Relaxed point defects in Bi2W2O9 (Pbcn)

Each is one defect in a periodic cell, named by the atoms that it adds and removes. Nearby atoms may have rearranged, and its site needn't be the most stable one. Unless it was free, the lattice is the bulk crystal's, which may come from another functional.

W in place of one O atom (Bi32O143W33, charge +6), loosely relaxed in r2SCAN:
208
Lattice="0 0 10.9158 0 -10.8713 5.4579 23.8416 0 0" pbc="T T T"
Bi 19.122 -1.462 0.83
W 13.768 -1.381 0.91
O 15.543 -0.994 1.247
O 11.91 -1.744 1.358
O 8.309 -0.93 1.457
W 10.129 -1.396 1.775
Bi 4.688 -1.507 1.933
O 17.849 -2.683 2.306
O 22.216 -2.469 2.361
O 9.758 -2.901 2.736
O 14.027 -2.563 2.68
O 2.144 -5.564 2.8
O 21.721 -5.221 2.753
O 2.109 -0.121 2.819
O 10.299 -5.627 3.03
O 5.683 -5.578 3.056
O 10.385 -0.246 3.09
O 1.646 -2.903 3.158
O 5.916 -2.816 3.186
O 6.032 -0.154 3.172
Bi 16.604 -6.702 3.548
Bi 16.581 -1.262 3.541
W 13.83 -4.069 3.635
Bi 19.121 -3.984 3.555
W 21.898 -6.742 3.688
W 21.958 -1.32 3.68
O 15.599 -4.435 3.908
O 20.137 -7.082 4.018
O 20.19 -1.679 4.032
O 23.82 -6.526 4.06
O 11.934 -3.712 4.09
O 23.835 -1.038 4.089
W 5.47 -7.07 4.218
O 8.243 -4.428 4.176
O 3.643 -1.677 4.331
W 10.176 -3.981 4.439
W 1.703 -6.658 4.559
Bi 8.256 -6.578 4.626
W 1.737 -1.28 4.587
O 3.739 -6.607 4.674
Bi 4.397 -3.713 4.651
Bi 7.272 -1.424 4.658
O 17.843 -8.197 5.038
O 17.883 -5.476 5.038
O 17.857 -2.757 5.039
O 17.871 -0.042 5.03
O 22.215 -8.339 5.102
O 13.534 -5.617 5.079
O 22.27 -2.916 5.11
O 13.504 -0.219 5.072
O 14.025 -8.294 5.386
O 14.06 -2.884 5.392
O 2.042 -10.655 5.494
O 9.844 -8.115 5.534
O 21.822 -5.581 5.476
O 1.8 -5.144 5.52
O 9.816 -2.564 5.467
O 21.846 -0.141 5.482
O 10.323 -5.281 5.683
O 10.411 -10.742 5.801
O 1.605 -7.877 5.835
O 5.841 -7.897 5.822
O 5.917 -10.846 5.915
O 5.95 -2.821 5.9
O 1.522 -2.449 5.896
O 5.98 -0.1 5.886
Bi 16.585 -9.618 6.281
Bi 19.113 -6.898 6.295
Bi 16.623 -4.164 6.295
Bi 19.131 -1.456 6.276
W 21.971 -9.504 6.417
W 13.81 -6.811 6.368
W 21.975 -4.062 6.426
W 13.785 -1.397 6.365
O 20.189 -9.168 6.713
O 15.574 -6.45 6.699
O 20.192 -3.717 6.687
O 15.559 -1.009 6.702
O 11.928 -7.127 6.819
O 8.339 -6.398 6.81
O 3.589 -3.727 6.823
O 11.922 -1.743 6.794
O 0.01 -9.752 6.912
O 3.65 -9.243 6.856
O 8.303 -1.041 6.946
O 23.81 -4.271 7.08
W 10.141 -1.427 7.236
W 1.812 -9.53 7.278
W 10.181 -6.843 7.266
W 1.798 -4.064 7.3
Bi 4.761 -1.497 7.369
Bi 7.338 -9.688 7.497
Bi 4.527 -7.034 7.639
Bi 7.395 -4.149 7.595
O 17.865 -10.834 7.761
O 13.464 -10.671 7.793
O 17.84 -8.122 7.767
O 22.209 -7.902 7.828
O 17.881 -5.395 7.774
O 13.498 -5.234 7.802
O 17.85 -2.684 7.76
O 22.174 -2.437 7.818
O 14.004 -8.005 8.129
O 14.015 -2.567 8.141
O 21.732 -10.675 8.204
O 9.795 -8.303 8.231
O 2.163 -5.564 8.248
O 21.677 -5.249 8.209
O 9.777 -2.933 8.185
O 2.176 -0.072 8.267
O 5.967 -5.534 8.45
O 10.354 -5.633 8.532
O 10.422 -0.27 8.546
O 1.735 -8.275 8.557
O 5.935 -8.317 8.631
O 1.8 -2.851 8.639
O 5.957 -0.045 8.608
O 6.044 -2.75 8.663
Bi 19.107 -9.433 9.018
Bi 16.598 -6.704 9.02
Bi 19.116 -3.98 9.024
Bi 16.585 -1.262 9.001
W 13.76 -9.505 9.092
W 21.904 -6.761 9.146
W 13.784 -4.067 9.104
W 21.928 -1.3 9.147
O 15.537 -9.887 9.402
O 15.557 -4.442 9.412
O 20.149 -7.148 9.459
O 23.819 -6.44 9.547
O 20.162 -1.66 9.469
O 0.01 -1.037 9.538
O 8.306 -9.967 9.578
O 11.896 -9.199 9.564
O 8.267 -4.493 9.616
O 11.904 -3.726 9.559
O 3.7 -7.115 9.845
O 3.738 -1.458 9.851
W 10.117 -9.532 9.976
W 1.709 -6.721 9.974
W 10.136 -4.042 9.964
W 1.749 -1.328 9.996
Bi 4.727 -9.636 10.081
Bi 7.28 -6.728 10.118
Bi 4.645 -3.829 10.126
Bi 7.314 -1.23 10.186
O 17.835 -8.197 10.495
O 13.49 -5.631 10.535
O 17.885 -5.476 10.492
O 22.243 -2.908 10.549
O 17.849 -2.758 10.497
O 13.499 -0.203 10.529
O 17.877 -0.035 10.487
O 22.263 -8.332 10.568
O 14.012 -8.302 10.849
O 9.755 -8.049 10.947
O 21.752 -5.585 10.918
O 14.03 -2.869 10.858
O 9.752 -2.578 10.937
O 21.792 -0.147 10.927
O 1.997 -10.664 11.001
O 2.077 -5.257 10.959
O 5.871 -5.424 11.219
O 10.337 -5.247 11.238
O 10.325 -10.701 11.289
O 5.948 -8.185 11.296
O 1.548 -7.874 11.311
O 1.559 -2.467 11.32
O 5.995 -2.69 11.403
Bi 16.584 -9.622 11.734
Bi 19.117 -6.907 11.749
Bi 16.599 -4.18 11.741
W 13.768 -6.818 11.824
W 21.986 -9.496 11.882
W 21.98 -4.071 11.863
Bi 4.341 -6.93 12.046
O 20.196 -9.182 12.122
O 15.545 -6.435 12.144
O 3.647 -9.139 12.23
O 20.198 -3.708 12.161
O 11.889 -7.133 12.259
O 8.268 -6.407 12.3
O 0.007 -4.348 12.346
O 3.616 -3.689 12.335
O 0.031 -9.668 12.485
W 10.096 -6.839 12.639
W 1.811 -4.071 12.749
Bi 7.376 -9.789 12.826
W 1.845 -9.463 12.758
Bi 7.149 -4.274 12.878
O 17.87 -10.83 13.224
O 13.498 -10.678 13.241
O 17.846 -8.125 13.22
O 17.886 -5.404 13.219
O 22.146 -7.883 13.278
O 13.493 -5.234 13.262
O 14.016 -8.003 13.581
O 21.732 -10.65 13.673
O 9.766 -8.282 13.695
O 1.924 -8.23 14.078
O 6.351 -8.203 14.076
W 13.786 -9.508 14.536
Bi 19.097 -9.437 14.483
O 15.56 -9.885 14.862
O 8.366 -10.002 15.037
O 11.924 -9.196 14.969
W 10.167 -9.588 15.403
Bi 4.337 -10.032 15.633

W in place of one O atom (Bi32O143W33, charge +8), loosely relaxed in r2SCAN:
208
Lattice="0 0 10.9158 0 -10.8713 5.4579 23.8416 0 0" pbc="T T T"
Bi 19.12 -1.459 0.85
W 13.792 -1.387 0.913
O 15.558 -1.031 1.246
O 11.905 -1.758 1.353
O 8.318 -0.919 1.469
W 10.158 -1.385 1.765
Bi 4.696 -1.538 1.963
O 17.853 -2.688 2.31
O 22.249 -2.497 2.375
O 21.692 -5.263 2.713
O 13.989 -2.573 2.688
O 2.12 -5.554 2.822
O 9.76 -2.899 2.75
O 2.179 -0.068 2.834
O 5.906 -5.749 2.976
O 10.265 -5.649 3.037
O 1.627 -2.845 3.065
O 10.411 -0.249 3.086
O 5.95 -2.887 3.155
O 6.03 -0.176 3.208
Bi 16.616 -6.713 3.571
W 13.836 -4.082 3.644
Bi 19.13 -3.986 3.553
Bi 16.6 -1.281 3.567
W 21.851 -6.764 3.681
W 21.942 -1.331 3.668
O 15.601 -4.42 3.895
O 20.099 -7.124 3.955
O 20.177 -1.696 3.969
O 8.234 -4.406 4.134
O 11.905 -3.736 4.14
O -0.001 -0.998 4.124
O 3.644 -7.2 4.233
O 23.747 -6.359 4.174
W 5.382 -6.83 4.295
O 3.688 -1.718 4.284
W 10.142 -3.933 4.408
W 1.608 -6.718 4.484
W 1.739 -1.292 4.528
Bi 8.484 -6.561 4.664
Bi 4.434 -3.677 4.702
Bi 7.307 -1.376 4.702
O 17.83 -8.205 5.043
O 17.882 -5.483 5.046
O 17.86 -2.758 5.043
O 17.876 -0.04 5.032
O 22.223 -8.3 5.122
O 13.538 -5.617 5.083
O 22.259 -2.89 5.117
O 13.505 -0.223 5.082
O 14.043 -8.293 5.376
O 21.697 -5.555 5.443
O 14.042 -2.893 5.396
O 21.743 -0.114 5.421
O 2.059 -10.752 5.532
O 9.876 -8.108 5.522
O 2.087 -5.309 5.517
O 9.779 -2.585 5.52
O 10.202 -5.384 5.595
O 1.532 -7.965 5.729
O 10.444 -10.735 5.819
O 5.849 -6.091 5.846
O 1.563 -2.546 5.772
O 5.907 -10.847 5.924
O 5.971 -2.768 5.906
O 6.027 -0.04 5.922
Bi 16.591 -9.625 6.292
Bi 19.096 -6.907 6.312
Bi 16.632 -4.166 6.307
Bi 19.124 -1.452 6.293
W 21.983 -9.504 6.413
W 13.824 -6.816 6.367
W 21.951 -4.064 6.411
W 13.808 -1.402 6.369
O 3.664 -9.175 6.744
O 20.203 -9.187 6.705
O 15.581 -6.452 6.7
O 20.191 -3.68 6.702
O 15.574 -1.033 6.678
O 11.937 -7.126 6.821
O 3.642 -3.688 6.834
O 11.92 -1.771 6.823
O 0.042 -9.749 6.93
O 8.35 -6.495 6.867
O 0.022 -4.362 6.927
O 8.332 -0.883 6.962
W 1.852 -9.517 7.225
W 1.811 -4.082 7.231
W 10.203 -6.871 7.31
W 10.177 -1.416 7.254
Bi 4.743 -1.522 7.379
Bi 7.349 -9.724 7.552
Bi 7.338 -4.238 7.606
O 17.873 -10.848 7.769
O 13.475 -10.688 7.801
O 17.833 -8.138 7.767
O 22.201 -7.918 7.843
Bi 4.453 -6.936 7.804
O 17.888 -5.406 7.775
O 13.499 -5.24 7.806
O 17.854 -2.695 7.766
O 22.233 -2.489 7.838
O 14.012 -8.019 8.121
O 14.019 -2.571 8.142
O 21.755 -10.7 8.164
O 21.685 -5.248 8.165
O 9.723 -2.891 8.208
O 9.83 -8.335 8.262
O 2.201 -5.528 8.27
O 2.157 -0.033 8.285
O 1.804 -8.197 8.465
O 10.374 -5.622 8.535
O 1.748 -2.827 8.52
O 5.896 -8.32 8.609
O 5.892 -5.5 8.618
O 10.487 -0.26 8.559
O 5.965 -0.074 8.627
O 6.05 -2.76 8.653
Bi 19.101 -9.442 9.025
Bi 16.6 -6.709 9.032
Bi 19.117 -3.991 9.039
Bi 16.602 -1.281 9.024
W 13.784 -9.515 9.093
W 21.851 -6.754 9.129
W 13.786 -4.071 9.105
W 21.921 -1.319 9.13
O 15.55 -9.889 9.405
O 20.097 -7.116 9.401
O 15.552 -4.445 9.417
O 20.162 -1.672 9.434
O 23.783 -6.389 9.514
O 0.01 -1.031 9.539
O 8.323 -9.993 9.587
O 11.911 -9.195 9.577
O 8.267 -4.522 9.62
O 11.887 -3.71 9.552
O 3.746 -1.484 9.774
O 3.698 -7.103 9.892
W 1.636 -6.743 9.929
W 10.155 -9.55 9.983
W 10.137 -4.047 9.967
W 1.732 -1.361 9.951
Bi 4.74 -9.62 10.14
Bi 4.677 -3.84 10.122
Bi 7.299 -6.725 10.216
Bi 7.329 -1.24 10.211
O 17.829 -8.2 10.5
O 13.472 -5.627 10.539
O 17.877 -5.473 10.496
O 17.853 -2.76 10.501
O 13.518 -0.202 10.539
O 17.874 -0.049 10.498
O 22.208 -8.29 10.574
O 22.238 -2.887 10.565
O 14.012 -8.298 10.842
O 21.713 -5.564 10.877
O 14.019 -2.877 10.86
O 21.816 -0.123 10.884
O 2.089 -10.737 11.014
O 9.757 -8.085 10.977
O 2.071 -5.348 10.998
O 9.728 -2.596 10.965
O 1.454 -7.974 11.183
O 10.347 -5.26 11.236
O 1.572 -2.575 11.213
O 10.385 -10.739 11.271
O 5.908 -5.371 11.281
O 5.903 -8.129 11.375
O 6.023 -2.682 11.397
Bi 16.59 -9.622 11.744
Bi 16.598 -4.177 11.75
Bi 19.094 -6.899 11.768
W 13.788 -6.813 11.82
W 21.948 -9.499 11.857
W 21.971 -4.073 11.857
Bi 4.262 -6.845 12.002
O 15.553 -6.43 12.118
O 20.176 -9.161 12.175
O 20.198 -3.697 12.181
O 23.828 -9.801 12.342
O 3.573 -9.031 12.278
O 11.89 -7.143 12.276
O 8.276 -6.408 12.291
O 23.837 -4.379 12.329
O 3.615 -3.728 12.342
W 10.114 -6.866 12.627
W 1.767 -9.486 12.702
W 1.8 -4.082 12.719
Bi 7.275 -4.171 12.802
Bi 7.373 -9.802 12.917
O 17.872 -10.849 13.223
O 13.512 -10.694 13.248
O 17.833 -8.134 13.225
O 17.886 -5.413 13.221
O 22.215 -7.923 13.312
O 13.492 -5.249 13.272
O 21.727 -10.69 13.624
O 14.037 -8.015 13.567
O 9.767 -8.286 13.718
O 1.581 -8.211 13.95
W 13.819 -9.513 14.532
Bi 19.097 -9.451 14.482
O 15.583 -9.887 14.856
O 8.415 -10.043 15.037
O 11.948 -9.191 14.974
O 6.177 -8.398 15.048
W 10.212 -9.613 15.394
Bi 4.323 -10.138 15.57

W in place of one O atom (Bi32O143W33, charge +3, atomic moments summing to 0.9 μB), loosely relaxed in r2SCAN:
208
Lattice="0 0 10.9158 0 -10.8713 5.4579 23.8416 0 0" pbc="T T T"
W 13.749 -1.384 0.936
Bi 19.138 -1.393 0.91
O 15.546 -0.994 1.289
O 11.92 -1.678 1.352
W 23.831 -0.864 1.357
O 8.294 -0.989 1.471
Bi 4.703 -1.378 1.816
W 10.093 -1.378 1.797
O 22.71 -2.247 2.19
O 17.784 -2.705 2.331
O 1.364 -0.287 2.579
O 9.815 -2.888 2.741
O 14.025 -2.544 2.726
O 2.182 -5.53 2.776
O 10.332 -5.654 3.108
O 1.586 -2.961 3.144
O 5.971 -2.749 3.126
O 10.347 -0.225 3.113
O 6 -0.006 3.116
O 5.95 -5.467 3.161
Bi 16.564 -6.689 3.515
O 20.254 -1.53 3.482
Bi 16.51 -1.264 3.529
Bi 19.125 -3.932 3.551
W 21.978 -6.764 3.739
W 13.747 -4.05 3.675
O 3.591 -1.43 3.886
O 20.195 -7.148 4.028
O 15.56 -4.443 4.016
W 21.984 -1.359 3.997
O 0.042 -6.58 4.051
O 11.926 -3.755 4.103
O 3.661 -7.153 4.229
O 8.286 -4.448 4.199
W 1.868 -6.733 4.347
W 10.087 -4.048 4.522
O 0.021 -1.317 4.469
W 1.865 -1.339 4.545
Bi 4.758 -4.004 4.612
Bi 7.267 -1.24 4.565
Bi 7.299 -6.665 4.662
O 17.872 -5.473 5.048
O 21.92 -2.915 5.043
O 17.848 -8.188 5.062
O 13.51 -5.651 5.088
O 17.853 -2.727 5.051
O 13.502 -0.219 5.086
O 17.866 -0.043 5.083
O 22.271 -8.399 5.155
O 21.675 -0.098 5.331
O 14.052 -8.308 5.441
O 21.904 -5.622 5.378
O 14.052 -2.879 5.449
O 1.392 -10.74 5.496
O 9.78 -7.988 5.473
O 2.006 -5.329 5.534
O 9.806 -2.552 5.474
O 6.045 -10.785 5.82
O 10.319 -10.65 5.829
O 1.61 -8.012 5.815
O 10.337 -5.216 5.832
O 5.983 -2.651 5.831
O 5.975 -8.103 5.876
O 5.974 -5.384 5.868
O 2.008 -2.499 5.886
Bi 16.536 -4.181 6.228
Bi 16.56 -9.59 6.289
Bi 19.078 -6.811 6.288
W 13.747 -6.819 6.399
W 13.747 -1.381 6.401
Bi 19.036 -1.447 6.387
O 20.3 -9.7 6.641
W 22.067 -9.399 6.629
W 21.909 -4.211 6.555
O 20.084 -4.038 6.638
O 15.55 -6.398 6.744
O 11.919 -7.124 6.811
O 0.029 -4.036 6.818
O 11.92 -1.687 6.808
O 15.543 -0.977 6.753
O 8.288 -6.396 6.926
O 8.298 -0.975 6.93
O 3.521 -9.711 7.016
W 1.758 -9.401 7.025
O 3.742 -4.002 6.951
W 1.904 -4.163 7.141
W 10.093 -6.812 7.249
W 10.095 -1.375 7.25
Bi 4.775 -6.797 7.349
Bi 4.814 -1.433 7.254
Bi 7.295 -9.58 7.364
Bi 7.319 -4.168 7.429
O 17.799 -10.799 7.825
O 13.505 -10.641 7.811
O 17.863 -8.12 7.767
O 22.234 -8.043 7.842
O 17.869 -5.398 7.777
O 13.482 -5.206 7.806
O 17.863 -2.666 7.813
O 21.829 -2.578 7.783
O 22.449 -10.761 8.128
O 21.859 -5.358 8.085
O 9.811 -8.318 8.194
O 14.041 -7.978 8.18
O 9.811 -2.891 8.19
O 14.014 -2.541 8.183
O 1.961 -5.594 8.255
O 2.168 -0.09 8.301
O 1.551 -8.409 8.491
O 5.999 -8.173 8.583
O 10.349 -5.662 8.565
O 5.97 -5.46 8.598
O 1.948 -2.917 8.62
O 5.992 -2.713 8.594
O 10.367 -0.231 8.569
O 5.982 -0.031 8.564
Bi 16.542 -6.683 8.978
W 13.747 -9.486 9.128
Bi 19.037 -9.441 9.102
W 13.758 -4.055 9.121
Bi 19.076 -4.026 9.052
W 21.971 -1.395 9.119
Bi 16.569 -1.25 9.068
O 23.835 -1.341 9.154
W 21.959 -6.779 9.344
O 20.161 -7.141 9.395
O 15.559 -4.45 9.414
O 15.542 -9.881 9.489
O 8.297 -9.884 9.648
O 11.922 -9.182 9.553
O 3.62 -7.173 9.594
O 23.824 -6.583 9.582
O 8.284 -4.44 9.608
O 11.917 -3.755 9.57
O 20.234 -1.418 9.745
W 1.844 -1.323 9.653
W 1.849 -6.748 9.906
W 10.093 -9.482 9.98
Bi 4.735 -9.41 10.038
W 10.099 -4.043 9.97
Bi 7.272 -6.673 10.131
Bi 4.717 -3.914 10.102
Bi 7.327 -1.251 10.112
O 3.578 -1.526 10.158
O 17.808 -8.215 10.517
O 13.531 -5.641 10.546
O 17.895 -5.476 10.485
O 22.235 -2.948 10.498
O 17.875 -2.768 10.522
O 13.519 -0.213 10.541
O 17.842 -0.019 10.528
O 22.174 -8.292 10.619
O 21.665 -5.506 10.841
O 2.12 -10.68 10.924
O 14.029 -8.309 10.906
O 9.804 -7.984 10.929
O 2.1 -5.295 10.947
O 14.047 -2.877 10.895
O 9.797 -2.553 10.93
O 22.488 -0.276 11.043
O 5.964 -10.859 11.315
O 10.34 -10.643 11.296
O 5.998 -8.113 11.314
O 1.624 -7.952 11.287
O 5.923 -5.386 11.338
O 10.307 -5.214 11.284
O 6.055 -2.688 11.314
O 1.139 -2.236 11.443
Bi 16.517 -9.647 11.748
Bi 16.595 -4.17 11.733
Bi 19.093 -6.944 11.774
W 13.755 -6.811 11.86
W 22.031 -4.058 11.905
W 21.978 -9.458 12.01
O 20.155 -9.192 12.194
O 15.562 -6.435 12.204
O 3.519 -3.555 12.229
O 0.008 -9.849 12.274
O 11.92 -7.086 12.268
O 0.011 -4.482 12.262
O 20.314 -3.572 12.334
O 3.677 -9.185 12.379
O 8.277 -6.433 12.383
W 1.845 -9.402 12.562
W 10.086 -6.806 12.704
W 1.804 -4.049 12.668
Bi 7.34 -9.639 12.82
Bi 4.753 -6.926 12.795
Bi 7.254 -4.156 12.841
O 17.884 -10.87 13.246
O 17.841 -8.129 13.247
O 17.914 -5.4 13.226
O 13.477 -10.634 13.259
O 22.211 -7.986 13.309
O 13.517 -5.204 13.272
O 21.738 -10.752 13.585
O 9.833 -8.321 13.645
O 14.016 -7.973 13.64
O 21.771 -5.319 13.58
O 1.643 -8.306 13.968
O 6.041 -8.203 14.047
Bi 19.113 -9.426 14.524
W 13.752 -9.489 14.577
O 15.55 -9.886 14.876
O 8.307 -9.883 15.042
O 11.922 -9.181 15.035
W 10.1 -9.48 15.431
Bi 4.81 -9.425 15.454

W in place of one O atom (Bi32O143W33, charge +5, atomic moments summing to 1 μB), loosely relaxed in r2SCAN:
208
Lattice="0 0 10.9158 0 -10.8713 5.4579 23.8416 0 0" pbc="T T T"
O 22.133 -0.106 0.099
W 13.748 -1.377 0.94
Bi 19.08 -1.391 0.947
W 23.711 -0.747 0.978
O 15.549 -0.984 1.289
O 11.922 -1.687 1.357
O 8.3 -1.008 1.479
Bi 4.756 -1.453 1.821
W 10.101 -1.398 1.811
O 22.738 -2.157 2.037
O 17.816 -2.664 2.329
O 1.314 -0.34 2.434
O 21.883 -5.265 2.673
O 14.022 -2.531 2.733
O 9.814 -2.908 2.751
O 10.333 -5.674 3.116
O 5.995 -2.788 3.129
O 10.353 -0.244 3.126
O 6.004 -0.049 3.131
O 5.947 -5.496 3.17
O 1.581 -3.048 3.189
O 20.304 -1.421 3.341
Bi 16.528 -6.659 3.531
Bi 16.503 -1.239 3.542
Bi 19.094 -3.944 3.582
W 21.981 -6.737 3.697
W 13.741 -4.039 3.674
O 3.568 -1.433 3.826
O 20.208 -7.073 3.926
W 22.016 -1.299 3.898
O 15.561 -4.427 4.013
O 3.599 -7.241 4.145
O 0.043 -6.543 4.105
O 11.924 -3.76 4.109
O 8.287 -4.473 4.209
O 0.038 -1.279 4.383
W 1.836 -6.833 4.456
W 10.089 -4.067 4.533
W 1.874 -1.36 4.533
Bi 4.817 -4.039 4.573
Bi 7.318 -1.262 4.61
Bi 7.327 -6.705 4.691
O 21.909 -2.85 4.939
O 17.811 -8.159 5.064
O 13.516 -5.644 5.091
O 17.855 -5.441 5.057
O 17.845 -2.696 5.057
O 13.504 -0.213 5.087
O 17.846 -0.01 5.073
O 22.222 -8.3 5.158
O 21.707 -0.024 5.209
O 1.466 -10.699 5.426
O 14.06 -8.3 5.446
O 21.833 -5.535 5.364
O 9.791 -8.003 5.482
O 2.122 -5.369 5.52
O 14.054 -2.873 5.452
O 9.804 -2.57 5.484
O 6.065 -10.837 5.83
O 10.325 -10.667 5.84
O 1.573 -8.05 5.834
O 10.339 -5.233 5.842
O 6.008 -2.687 5.839
O 5.997 -8.147 5.877
O 5.983 -5.414 5.877
O 2.023 -2.523 5.864
O 5.981 -0.018 5.866
Bi 16.505 -4.148 6.224
Bi 16.516 -9.591 6.273
Bi 19.013 -6.816 6.339
W 13.753 -6.809 6.401
W 13.747 -1.374 6.401
Bi 19.007 -1.406 6.416
W 21.956 -4.126 6.488
O 20.193 -9.395 6.726
W 21.963 -9.252 6.657
O 15.556 -6.384 6.748
O 0.047 -4.055 6.656
O 20.174 -3.818 6.732
O 11.93 -7.128 6.819
O 11.924 -1.697 6.817
O 15.544 -0.966 6.752
O 8.291 -6.432 6.928
O 8.305 -0.988 6.922
O 3.545 -9.68 7.095
W 1.778 -9.53 7.115
W 1.9 -4.219 7.139
O 3.699 -3.946 7.121
W 10.106 -6.835 7.258
Bi 4.848 -1.475 7.275
W 10.105 -1.394 7.261
Bi 7.32 -9.634 7.365
Bi 4.797 -6.861 7.364
Bi 7.359 -4.215 7.428
O 22.142 -2.458 7.736
O 17.826 -10.807 7.803
O 13.504 -10.63 7.809
O 17.812 -8.097 7.781
O 17.858 -5.372 7.78
O 13.499 -5.198 7.816
O 17.826 -2.642 7.807
O 22.284 -7.926 7.857
O 22.502 -10.687 7.967
O 21.93 -5.231 8.091
O 9.822 -8.34 8.202
O 14.05 -7.969 8.185
O 1.866 -5.638 8.182
O 9.807 -2.907 8.201
O 14.018 -2.531 8.19
O 1.934 -0.258 8.258
O 1.487 -8.477 8.509
O 6.004 -8.227 8.592
O 10.353 -5.679 8.571
O 5.996 -5.507 8.612
O 6.036 -2.763 8.602
O 10.367 -0.248 8.58
O 6.014 -0.061 8.577
O 1.712 -2.96 8.652
Bi 16.502 -6.651 8.983
W 13.746 -9.478 9.127
Bi 19.006 -9.405 9.113
W 13.75 -4.041 9.129
Bi 19.048 -3.979 9.061
W 21.929 -1.321 9.083
Bi 16.524 -1.225 9.057
O 20.19 -7.045 9.285
W 21.961 -6.629 9.337
O 20.158 -1.415 9.444
O 15.548 -9.882 9.483
O 3.584 -7.196 9.506
O 15.561 -4.427 9.451
O 11.929 -9.183 9.561
O 23.833 -6.57 9.63
O 8.293 -4.482 9.622
O 11.919 -3.757 9.572
O 8.301 -9.904 9.663
W 1.895 -1.503 9.771
O 23.71 -1.31 9.845
Bi 4.77 -9.474 10.02
W 10.102 -9.502 9.991
W 1.844 -6.828 9.989
W 10.1 -4.068 9.983
O 3.661 -1.538 9.986
Bi 4.818 -4.03 10.085
Bi 7.366 -1.294 10.122
Bi 7.32 -6.744 10.162
O 17.788 -8.171 10.526
O 13.527 -5.641 10.548
O 17.876 -5.448 10.509
O 22.008 -2.94 10.463
O 17.85 -2.743 10.531
O 13.516 -0.211 10.544
O 22.111 -8.211 10.592
O 2.137 -10.709 10.905
O 14.05 -8.304 10.909
O 9.812 -8 10.936
O 21.675 -5.473 10.87
O 2.146 -5.332 10.911
O 14.045 -2.875 10.906
O 9.792 -2.578 10.943
O 10.352 -10.659 11.306
O 5.991 -8.162 11.321
O 1.691 -7.997 11.323
O 5.972 -5.447 11.347
O 10.321 -5.234 11.295
O 6.102 -2.748 11.313
O 1.427 -2.247 11.463
Bi 16.478 -9.617 11.729
Bi 16.543 -4.151 11.714
Bi 19.032 -6.886 11.81
W 21.993 -9.388 11.941
W 13.761 -6.805 11.862
W 22.041 -3.969 11.915
O 0.006 -9.814 12.123
O 0.054 -4.377 12.136
O 20.186 -9.258 12.22
O 15.566 -6.41 12.206
O 11.932 -7.103 12.276
O 3.574 -3.671 12.321
O 8.286 -6.465 12.383
O 20.331 -3.576 12.431
O 3.618 -9.276 12.533
W 1.816 -9.56 12.692
W 10.104 -6.83 12.715
W 1.844 -4.119 12.73
Bi 7.362 -9.659 12.828
Bi 4.748 -6.968 12.816
Bi 7.303 -4.213 12.847
O 17.908 -5.38 13.237
O 17.848 -10.833 13.25
O 13.483 -10.626 13.262
O 17.82 -8.102 13.25
O 22.255 -7.956 13.271
O 13.516 -5.195 13.273
O 21.912 -10.68 13.577
O 14.033 -7.965 13.645
O 9.844 -8.344 13.652
O 2.113 -5.65 13.667
O 1.507 -8.445 14.03
O 6.045 -8.232 14.055
Bi 19.056 -9.415 14.533
W 13.746 -9.479 14.58
O 15.548 -9.879 14.901
O 11.928 -9.182 15.04
O 8.312 -9.894 15.059
Bi 4.848 -9.483 15.45
W 10.103 -9.498 15.444
O 17.832 -10.87 15.982
